Relaxed point defects in La3AsSe3 (R3c)

Each is one defect in a periodic cell, named by the atoms that it adds and removes. Nearby atoms may have rearranged, and its site needn't be the most stable one. Unless it was free, the lattice is the bulk crystal's, which may come from another functional.

One Se vacancy (As10La30Se29), relaxed in r2SCAN+rVV10:
69
Lattice="-12.8553 0 0 6.4277 11.133 0 -12.8553 -7.422 -13.0609" pbc="T T T"
La -12.071 -2.268 -12.388
La -15.194 0.441 -12.408
La -11.303 1.811 -12.412
Se -17.014 -6.131 -12.156
Se -18.322 -0.518 -12.164
Se -22.52 -4.472 -12.143
As -6.437 3.723 -11.853
La -16.943 -3.241 -11.152
La -20.066 -5.952 -11.093
La -20.814 -1.914 -11.083
Se -8.706 1.296 -10.848
Se -16.046 2.949 -10.849
Se -13.929 -4.258 -10.723
As -12.849 0.011 -10.551
La -5.636 1.473 -9.803
La -8.789 4.137 -9.787
La -4.893 5.535 -9.788
Se -10.571 -2.417 -9.549
Se -16.093 -0.786 -9.536
Se -11.895 3.19 -9.54
As -19.154 -3.744 -9.208
La -13.614 -2.198 -8.497
La -10.501 0.453 -8.485
La -14.409 1.824 -8.489
Se -7.409 -0.524 -8.248
Se -15.129 5.005 -8.244
As -6.432 3.715 -7.942
La -8.756 -3.28 -7.189
La -17.758 -1.837 -7.177
La -12.038 5.16 -7.171
Se -4.155 1.297 -6.935
Se -9.669 2.983 -6.934
Se -5.467 6.898 -6.94
As -12.855 0.007 -6.619
La -7.24 1.476 -5.877
La -4.079 4.148 -5.878
La -7.983 5.507 -5.884
Se -15.174 -2.529 -5.738
Se -9.616 -0.766 -5.625
Se -13.811 3.191 -5.633
As 0.008 7.429 -5.329
La -12.064 -2.255 -4.581
La -15.201 0.4 -4.583
La -11.304 1.817 -4.577
Se -5.463 -0.515 -4.317
Se -10.579 5.001 -4.315
Se -3.234 6.661 -4.324
As -6.435 3.726 -4.027
La -0.79 5.171 -3.268
La 2.345 7.856 -3.276
La -1.548 9.234 -3.27
Se -8.705 1.29 -3.011
Se -3.185 2.938 -3.027
Se -7.397 6.905 -3.02
As -12.861 0.002 -2.717
La -5.633 1.467 -1.962
La -8.784 4.153 -1.955
La -4.877 5.53 -1.968
Se -3.242 -0.763 -1.712
Se -11.894 3.184 -1.698
Se -4.147 8.71 -1.711
As 0.007 7.418 -1.406
La -7.227 8.885 -0.658
La -10.515 0.438 -0.65
La -1.559 1.814 -0.648
Se -2.257 4.99 -0.413
Se 3.234 6.652 -0.38
Se -0.962 10.611 -0.396
As -6.435 3.718 -0.109
